Relaxed structures: Fdd2 Au2O3(010) on I-42d CuGaS2(110)

4 cells of Au2O3(010) on 2 of CuGaS2(110), with [001] along [1-10]; the film is strained by −0.8% and −2.5% in the plane and +1.3% along its normal. The learned potential PET-MAD placed the film on the substrate, for up to three pairs of terminations. DFT then relaxed up to 6 Å on each side of the interface, with the rest of the substrate held and the rest of the film rigid, and the same atoms of each slab alone.

The interface (56 Au, 24 Cu, 24 Ga, 84 O and 48 S atoms), relaxed in r2SCAN+rVV10:
236
Lattice="4.3727 6.0972 0 -8.5019 6.0972 0 0 0 57.6" pbc="T T F"
S -3.189 2.337 6.861
S -5.254 8.434 6.861
S -7.486 5.406 7.185
S -1.048 5.406 7.185
Cu -1.369 3.237 7.714
Ga -5.573 6.471 7.706
Ga 0.864 6.471 7.706
Cu -3.434 9.334 7.714
Cu -6.149 8.968 8.882
Cu 0.289 8.968 8.882
S 0.088 2.283 9.093
S -4.242 5.25 9.06
S 2.195 5.25 9.06
Ga -2.126 6.092 9.058
Ga 4.312 6.092 9.058
S -1.976 8.38 9.093
S -3.174 2.287 10.926
Ga -1.013 3.061 10.937
S -7.455 5.346 10.944
S -1.018 5.346 10.944
Cu -5.294 6.093 10.922
Cu 1.143 6.093 10.922
S -5.239 8.384 10.926
Ga -3.078 9.158 10.937
Cu 0 0 12.813
S 0.029 2.285 12.814
Ga -4.251 3.049 12.813
Ga 2.186 3.049 12.813
S -4.22 5.337 12.811
S 2.218 5.337 12.811
Cu -2.065 6.097 12.813
S -2.035 8.382 12.814
S -3.187 2.288 14.69
Cu -1.032 3.049 14.688
S -1.003 5.334 14.687
Ga -5.283 6.097 14.688
Ga 1.154 6.097 14.688
S -5.252 8.385 14.69
Cu -3.097 9.146 14.688
S -3.067 11.431 14.687
Ga 0 0 16.564
S 0.031 2.288 16.562
Cu -4.251 3.049 16.564
Cu 2.186 3.049 16.564
S -4.221 5.334 16.566
S 2.216 5.334 16.566
Ga -2.065 6.097 16.564
S -2.033 8.385 16.562
Ga -1.032 3.049 18.44
S -7.438 5.337 18.442
S -1.001 5.337 18.442
Cu -5.283 6.097 18.44
Cu 1.154 6.097 18.44
S -5.254 8.382 18.438
S 1.183 8.382 18.438
Ga -3.097 9.146 18.44
Cu 0 0 20.316
S 0.029 2.285 20.317
Ga -4.251 3.049 20.316
Ga 2.186 3.049 20.316
S -4.22 5.337 20.314
S 2.218 5.337 20.314
Cu -2.065 6.097 20.316
S -2.035 8.382 20.317
S -3.187 2.288 22.193
Cu -1.032 3.049 22.192
S -1.003 5.334 22.19
Ga -5.283 6.097 22.192
Ga 1.154 6.097 22.192
S -5.252 8.385 22.193
Cu -3.097 9.146 22.192
S -3.067 11.431 22.19
S 2.224 5.271 24.021
S 0.029 2.25 24.072
Cu -4.24 3.088 24.062
S -4.213 5.374 24.075
Ga -2.057 6.128 24.053
S -2.018 8.415 24.059
Cu -6.303 9.077 24.128
Ga -4.133 12.16 24.078
Cu 1.171 6.125 25.84
Ga -1.094 3.057 25.901
S -7.388 5.319 25.93
S -0.97 5.318 25.883
Cu -5.264 6.176 25.941
S 1.123 8.389 25.935
Ga -3.13 9.111 25.934
S -5.272 8.46 26.082
S 2.685 5.892 27.524
S -2.22 7.811 27.639
S 0.432 2.749 27.66
S -4.457 4.933 27.659
Cu -2.304 5.397 27.788
Cu -8.006 6.551 27.806
Ga -0.112 8.769 28
Ga -5.859 9.764 28.042
O -4.18 9.712 29.008
O -0.878 5.176 29.146
O -6.413 6.786 29.066
O 1.308 8.224 29.127
Au -5.82 4.959 29.544
Au 1.619 6.258 29.517
Au -0.599 3.239 29.644
Au -3.609 7.862 29.558
O 2.054 4.349 29.935
O -0.937 9.149 29.892
O -3.178 6.039 30.147
O -0.204 1.387 30.229
Au -4.611 10.692 30.729
Au -3.568 3.145 30.812
Au -1.363 6.18 30.812
Au -6.832 7.676 30.796
O -4.811 7.923 31.216
O -2.664 10.98 31.247
O 0.603 6.457 31.299
O -1.641 3.462 31.384
O 3.23 5.649 32.34
O 1.022 2.644 32.402
O -4.32 4.18 32.373
O -2.105 7.239 32.382
Au -4.093 6.912 32.833
Au -1.93 9.955 32.837
Au -0.949 2.352 32.894
Au 1.263 5.391 32.857
O -5.945 6.719 33.424
O -3.772 9.755 33.436
O -2.804 2.147 33.468
O -0.584 5.208 33.458
Au -3.209 3.966 34.049
Au -1.004 7.02 34.046
Au -6.351 8.532 34.043
Au -4.167 11.576 34.027
O -0.392 1.355 34.512
O 1.794 4.404 34.512
O -3.55 5.928 34.512
O -1.364 8.976 34.512
O -1.974 3.642 35.624
O 0.213 6.69 35.624
O -5.132 8.215 35.624
O -2.945 11.263 35.624
Au -1.625 1.663 36.097
Au 0.561 4.712 36.097
Au -4.783 6.237 36.097
Au -2.596 9.285 36.097
O 0.967 2.892 36.694
O -4.378 4.417 36.694
O 3.153 5.941 36.694
O -2.191 7.465 36.694
Au -2.524 4.621 37.292
Au -7.868 6.145 37.292
Au -0.338 7.669 37.292
Au -5.682 9.194 37.292
O -0.547 4.916 37.767
O -5.891 6.44 37.767
O 1.639 7.965 37.767
O -3.705 9.489 37.767
O -0.062 1.103 38.882
O 2.124 4.151 38.882
O -3.22 5.676 38.882
O -1.034 8.724 38.882
Au 0.146 3.855 39.355
Au -5.198 5.379 39.355
Au 2.333 6.904 39.355
Au -3.011 8.428 39.355
O -1.707 3.651 39.953
O -7.051 5.175 39.953
O 0.479 6.7 39.953
O -4.865 8.224 39.953
Au -2.113 5.471 40.55
Au -7.457 6.995 40.55
Au 0.073 8.52 40.55
Au -5.271 10.044 40.55
O 0.701 2.879 41.023
O -4.643 4.404 41.023
O 2.887 5.928 41.023
O -2.457 7.452 41.023
O -0.881 5.166 42.136
O -6.225 6.69 42.136
O 1.306 8.215 42.136
O -4.038 9.739 42.136
Au -0.532 3.188 42.609
Au -5.876 4.712 42.609
Au 1.654 6.236 42.609
Au -3.69 7.761 42.609
O -0.127 1.368 43.206
O 2.06 4.417 43.206
O -3.284 5.941 43.206
O -1.098 8.989 43.206
Au -3.617 3.096 43.804
Au -1.431 6.145 43.804
Au -6.775 7.669 43.804
Au -4.589 10.718 43.804
O -1.64 3.392 44.278
O 0.546 6.44 44.278
O -4.798 7.965 44.278
O -2.612 11.013 44.278
O 1.031 2.627 45.394
O -4.313 4.151 45.394
O 3.217 5.675 45.394
O -2.127 7.2 45.394
Au -0.942 2.331 45.871
Au 1.244 5.38 45.871
Au -4.1 6.904 45.871
Au -1.914 9.952 45.871
O -2.796 2.146 46.447
O -0.61 5.194 46.447
O -5.954 6.719 46.447
O -3.767 9.767 46.447
Au -3.184 3.969 47.05
Au -0.998 7.017 47.05
Au -6.342 8.541 47.05
Au -4.155 11.59 47.05
O -0.379 1.359 47.538
O 1.807 4.408 47.538
O -3.537 5.932 47.538
O -1.35 8.98 47.538
O -1.889 3.737 48.549
O -7.233 5.261 48.549
O 0.297 6.786 48.549
O -5.047 8.31 48.549
Au -1.534 1.845 49.189
Au 0.652 4.894 49.189
Au -4.692 6.418 49.189
Au -2.506 9.467 49.189
O 1.127 3.136 49.978
O -4.217 4.66 49.978
O 3.313 6.184 49.978
O -2.031 7.709 49.978
Au -2.303 5.001 50.235
Au -7.647 6.525 50.235
Au -0.117 8.049 50.235
Au -5.461 9.574 50.235
O -2.635 2.341 50.727
O -0.449 5.389 50.727
O -5.793 6.914 50.727
O -3.607 9.962 50.727

The strained slab of Fdd2 Au2O3(010) alone (56 Au and 84 O atoms), relaxed in r2SCAN+rVV10:
140
Lattice="4.3727 6.0972 0 -8.5019 6.0972 0 0 0 34.56" pbc="T T F"
O -2.712 2.328 6.519
O -0.525 5.377 6.521
O -5.869 6.901 6.52
O -3.684 9.95 6.519
Au -0.278 3.487 7.01
Au -5.622 5.011 7.009
Au 1.909 6.535 7.007
Au -3.435 8.059 7.008
O 0.031 1.582 7.38
O 2.217 4.63 7.378
O -3.127 6.155 7.379
O -0.94 9.203 7.379
Au -3.469 3.229 8.062
Au -1.283 6.278 8.063
Au -6.626 7.802 8.063
Au -4.441 10.851 8.062
O -1.584 3.529 8.689
O -6.929 5.053 8.689
O 0.602 6.577 8.688
O -4.742 8.102 8.689
O 1.055 2.664 9.697
O -4.289 4.188 9.697
O 3.241 5.712 9.697
O -2.103 7.237 9.698
Au -0.913 2.381 10.192
Au 1.274 5.43 10.191
Au -4.07 6.954 10.191
Au -1.884 10.003 10.191
O -2.759 2.171 10.792
O -0.572 5.219 10.792
O -5.917 6.743 10.792
O -3.73 9.792 10.792
Au -3.188 3.983 11.365
Au -1.002 7.032 11.365
Au -6.346 8.556 11.365
Au -4.159 11.604 11.365
O -0.388 1.367 11.84
O 1.799 4.416 11.84
O -3.545 5.94 11.84
O -1.359 8.989 11.84
O -1.969 3.654 12.953
O 0.217 6.703 12.953
O -5.127 8.227 12.953
O -2.94 11.276 12.953
Au -1.62 1.676 13.426
Au 0.566 4.725 13.426
Au -4.778 6.249 13.426
Au -2.592 9.298 13.426
O 0.971 2.905 14.023
O -4.373 4.429 14.023
O 3.158 5.953 14.023
O -2.186 7.478 14.023
Au -2.519 4.633 14.621
Au -7.864 6.157 14.621
Au -0.333 7.682 14.621
Au -5.677 9.206 14.621
O -0.542 4.928 15.095
O -5.886 6.453 15.095
O 1.644 7.977 15.095
O -3.7 9.501 15.095
O -0.058 1.115 16.211
O 2.129 4.164 16.211
O -3.215 5.688 16.211
O -1.029 8.737 16.211
Au 0.151 3.868 16.684
Au -5.193 5.392 16.684
Au 2.338 6.916 16.684
Au -3.007 8.44 16.684
O -1.703 3.663 17.282
O -7.047 5.188 17.282
O 0.484 6.712 17.282
O -4.86 8.236 17.282
Au -2.108 5.484 17.879
Au -7.453 7.008 17.879
Au 0.078 8.532 17.879
Au -5.266 10.057 17.879
O 0.706 2.892 18.352
O -4.638 4.416 18.352
O 2.892 5.94 18.352
O -2.452 7.465 18.352
O -0.876 5.179 19.465
O -6.22 6.703 19.465
O 1.31 8.227 19.465
O -4.034 9.752 19.465
Au -0.527 3.2 19.938
Au -5.871 4.725 19.938
Au 1.659 6.249 19.938
Au -3.685 7.773 19.938
O -0.122 1.38 20.534
O 2.065 4.429 20.534
O -3.28 5.953 20.534
O -1.093 9.002 20.534
Au -3.613 3.109 21.133
Au -1.426 6.157 21.133
Au -6.77 7.682 21.133
Au -4.584 10.73 21.133
O -1.636 3.404 21.607
O 0.551 6.453 21.607
O -4.793 7.977 21.607
O -2.607 11.026 21.607
O 1.036 2.639 22.723
O -4.309 4.164 22.723
O 3.222 5.688 22.723
O -2.122 7.212 22.723
Au -0.937 2.343 23.2
Au 1.249 5.392 23.2
Au -4.095 6.916 23.2
Au -1.909 9.965 23.2
O -2.791 2.158 23.776
O -0.605 5.207 23.776
O -5.949 6.731 23.776
O -3.763 9.78 23.776
Au -3.179 3.981 24.379
Au -0.993 7.03 24.379
Au -6.337 8.554 24.379
Au -4.151 11.603 24.379
O -0.374 1.371 24.867
O 1.812 4.42 24.867
O -3.532 5.944 24.867
O -1.346 8.993 24.867
O -1.885 3.749 25.878
O -7.229 5.274 25.878
O 0.302 6.798 25.878
O -5.042 8.322 25.878
Au -1.53 1.858 26.518
Au 0.657 4.906 26.518
Au -4.688 6.431 26.518
Au -2.501 9.479 26.518
O 1.132 3.148 27.307
O -4.213 4.673 27.307
O 3.318 6.197 27.307
O -2.026 7.721 27.307
Au -2.298 5.013 27.564
Au -7.642 6.538 27.564
Au -0.112 8.062 27.564
Au -5.456 9.586 27.564
O -2.631 2.353 28.055
O -0.444 5.402 28.055
O -5.788 6.926 28.055
O -3.602 9.975 28.055
